Relaxed structures from a DFT study of H2O adsorbed on a free monolayer of MoS2, with one top S in 16 missing

They can include metastable forms and reference structures, such as a clean host or a free molecule. Learned potentials proposed many of the starting structures, and made any amorphous part.

A slab (H2Mo16OS31), relaxed in r2SCAN+rVV10 with the first atom held:
50
Lattice="12.6927 0 0 -6.3464 10.9922 0 0 0 20" pbc="T T F"
S 1.587 0.916 5.052
S 6.331 9.175 5.004
S 4.748 0.934 5.101
S 7.914 0.935 5.102
S 11.075 0.917 5.052
S -0.016 3.679 5.078
S 3.167 3.675 5.092
S 6.331 3.676 5.102
S 9.494 3.675 5.092
S -1.606 6.43 5.079
S 1.573 6.429 5.078
S 4.768 6.423 5.052
S 7.893 6.424 5.053
S -3.196 9.198 5.052
S -0.016 9.187 5.091
S 3.163 9.197 5.051
Mo -0.015 1.817 6.608
Mo 3.152 1.837 6.646
Mo 9.509 1.837 6.646
Mo -1.607 4.594 6.635
Mo 1.576 4.594 6.635
Mo 4.751 4.607 6.645
Mo 7.911 4.607 6.646
Mo -0.016 7.349 6.634
Mo -3.218 7.361 6.609
Mo 3.186 7.359 6.609
Mo 6.33 7.396 6.572
Mo -4.821 10.067 6.57
Mo -1.615 10.092 6.644
Mo 1.583 10.092 6.644
Mo 4.79 10.066 6.566
Mo 6.331 1.848 6.661
S 1.526 0.862 8.165
S 4.734 0.925 8.209
S 7.927 0.925 8.209
S 11.137 0.861 8.164
S -0.015 3.659 8.174
S 3.154 3.683 8.198
S 6.331 3.693 8.21
S 9.507 3.683 8.199
S -1.623 6.44 8.174
S 1.591 6.44 8.174
S 4.783 6.501 8.165
S 7.877 6.503 8.165
S -3.274 9.174 8.163
S -0.016 9.172 8.197
S 3.242 9.172 8.162
H 6.227 9.367 9.339
O 6.438 8.957 10.185
H 6.116 9.582 10.841

A slab (H2Mo16OS31), relaxed in r2SCAN+rVV10 with the first atom held:
50
Lattice="12.6927 0 0 -6.3464 10.9922 0 0 0 20" pbc="T T F"
S 1.587 0.916 5.052
S 6.332 9.176 4.999
S 4.748 0.936 5.101
S 7.914 0.936 5.102
S 11.075 0.919 5.052
S -0.015 3.68 5.078
S 3.167 3.676 5.091
S 6.331 3.678 5.102
S 9.494 3.676 5.093
S -1.606 6.431 5.079
S 1.573 6.43 5.077
S 4.769 6.425 5.053
S 7.893 6.426 5.055
S -3.198 9.2 5.053
S -0.016 9.188 5.09
S 3.163 9.198 5.05
Mo -0.013 1.819 6.608
Mo 3.153 1.839 6.645
Mo 9.509 1.839 6.646
Mo -1.607 4.595 6.635
Mo 1.576 4.595 6.634
Mo 4.751 4.608 6.645
Mo 7.911 4.608 6.646
Mo -3.218 7.362 6.61
Mo -0.016 7.351 6.634
Mo 3.186 7.36 6.608
Mo 6.329 7.402 6.572
Mo -4.825 10.068 6.569
Mo -1.614 10.094 6.644
Mo 1.583 10.094 6.644
Mo 4.793 10.065 6.563
Mo 6.331 1.85 6.661
S 1.526 0.862 8.164
S 4.733 0.926 8.209
S 7.927 0.926 8.209
S 11.14 0.86 8.163
S -0.015 3.66 8.174
S 3.154 3.684 8.198
S 6.331 3.695 8.21
S 9.508 3.684 8.199
S -1.623 6.442 8.174
S 1.591 6.441 8.173
S 4.784 6.504 8.164
S 7.875 6.505 8.163
S -3.275 9.177 8.162
S -0.016 9.173 8.197
S 3.244 9.173 8.161
H 5.849 9.789 9.809
O 6.441 9.065 10.038
H 6.495 9.089 10.998

A slab (H2Mo16OS31), relaxed in r2SCAN+rVV10 with the first atom held:
50
Lattice="12.6927 0 0 -6.3464 10.9922 0 0 0 20" pbc="T T F"
S 1.587 0.916 5.052
S 6.332 9.178 5.004
S 4.747 0.935 5.102
S 7.913 0.935 5.101
S 11.075 0.917 5.051
S -0.015 3.678 5.078
S 3.167 3.675 5.092
S 6.33 3.677 5.101
S 9.495 3.676 5.091
S -1.605 6.431 5.078
S 1.573 6.43 5.078
S 4.766 6.423 5.053
S 7.895 6.424 5.051
S -3.196 9.2 5.052
S -0.016 9.188 5.092
S 3.163 9.199 5.052
Mo -0.015 1.816 6.609
Mo 3.151 1.838 6.646
Mo 9.51 1.838 6.644
Mo -1.607 4.595 6.634
Mo 1.576 4.594 6.635
Mo 4.751 4.607 6.646
Mo 7.911 4.608 6.644
Mo -3.218 7.362 6.609
Mo -0.016 7.351 6.635
Mo 3.185 7.361 6.608
Mo 6.331 7.398 6.569
Mo -4.82 10.068 6.571
Mo -1.615 10.093 6.645
Mo 1.583 10.094 6.646
Mo 4.79 10.068 6.568
Mo 6.33 1.849 6.661
S 1.526 0.862 8.164
S 4.733 0.927 8.21
S 7.928 0.927 8.209
S 11.135 0.862 8.163
S -0.016 3.658 8.174
S 3.154 3.683 8.198
S 6.332 3.693 8.209
S 9.507 3.683 8.197
S -1.623 6.441 8.174
S 1.59 6.44 8.174
S 4.783 6.504 8.164
S 7.878 6.503 8.163
S -3.273 9.175 8.164
S -0.016 9.173 8.198
S 3.242 9.173 8.164
H 6.236 9.176 9.255
O 6.549 9.277 10.162
H 5.832 8.927 10.698

A slab (H2Mo16OS31), relaxed in r2SCAN+rVV10 with the first atom held:
50
Lattice="12.6927 0 0 -6.3464 10.9922 0 0 0 20" pbc="T T F"
S 1.587 0.916 5.052
S 6.33 9.179 4.995
S 4.749 0.937 5.102
S 7.914 0.937 5.102
S 11.074 0.916 5.052
S -0.016 3.68 5.077
S 3.168 3.677 5.091
S 6.332 3.678 5.102
S 9.494 3.677 5.092
S -1.603 6.432 5.077
S 1.573 6.432 5.077
S 4.766 6.426 5.051
S 7.896 6.425 5.052
S -3.195 9.201 5.052
S -0.015 9.19 5.091
S 3.166 9.203 5.051
Mo -0.017 1.818 6.607
Mo 3.153 1.84 6.644
Mo 9.51 1.84 6.645
Mo -1.607 4.596 6.634
Mo 1.576 4.596 6.633
Mo 4.751 4.609 6.645
Mo 7.911 4.608 6.646
Mo -3.214 7.363 6.608
Mo -0.015 7.352 6.634
Mo 3.185 7.365 6.607
Mo 6.331 7.406 6.564
Mo -4.826 10.063 6.566
Mo -1.613 10.096 6.645
Mo 1.584 10.095 6.645
Mo 4.794 10.065 6.569
Mo 6.331 1.851 6.662
S 1.525 0.861 8.16
S 4.734 0.929 8.209
S 7.93 0.928 8.21
S 11.136 0.86 8.162
S -0.015 3.659 8.173
S 3.154 3.686 8.197
S 6.331 3.696 8.21
S 9.509 3.684 8.198
S -1.62 6.442 8.173
S 1.591 6.443 8.173
S 4.785 6.511 8.161
S 7.878 6.51 8.162
S -3.275 9.175 8.162
S -0.014 9.174 8.198
S 3.245 9.176 8.162
H 6.691 8.443 10.114
O 6.213 9.278 10.128
H 6.844 9.91 10.485

A slab (H2Mo16OS31), relaxed in r2SCAN+rVV10 with the first atom held:
50
Lattice="12.6927 0 0 -6.3464 10.9922 0 0 0 20" pbc="T T F"
S 1.587 0.916 5.052
S 4.76 6.47 4.927
S 3.143 9.245 4.917
S 4.748 0.991 5.004
S 7.919 0.995 4.986
S 11.098 0.99 4.95
S -0.011 3.72 4.984
S 3.165 3.72 4.99
S 6.337 3.736 4.988
S 9.506 3.739 4.976
S -1.617 6.496 4.984
S 1.559 6.476 4.964
S 7.912 6.495 4.961
S -0.029 9.245 4.987
S 6.363 9.25 4.968
S -3.245 9.28 5.052
Mo 4.741 10.101 6.436
Mo -0.009 1.885 6.541
Mo 9.513 1.902 6.527
Mo 1.575 4.649 6.531
Mo -1.603 4.652 6.532
Mo 4.753 4.667 6.534
Mo 7.92 4.66 6.53
Mo -3.204 7.415 6.546
Mo -0.017 7.404 6.53
Mo 3.175 7.409 6.486
Mo 6.286 7.433 6.459
Mo 1.586 10.147 6.528
Mo 3.18 1.908 6.57
Mo 6.34 1.91 6.55
Mo -1.588 10.165 6.567
Mo -4.84 10.112 6.656
S 11.112 0.91 8.052
S 1.575 1.023 8.123
S 4.768 1 8.124
S 7.939 0.985 8.09
S -0.016 3.734 8.085
S 9.509 3.737 8.09
S 3.169 3.765 8.099
S 6.341 3.755 8.094
S -1.605 6.485 8.087
S 1.591 6.496 8.063
S 7.86 6.536 8.056
S 4.756 6.558 8.066
S -3.154 9.221 8.122
S 0.016 9.227 8.097
S 3.23 9.207 8.059
H 5.861 9.431 8.849
O 6.833 9.412 8.838
H -5.548 9.967 9.57
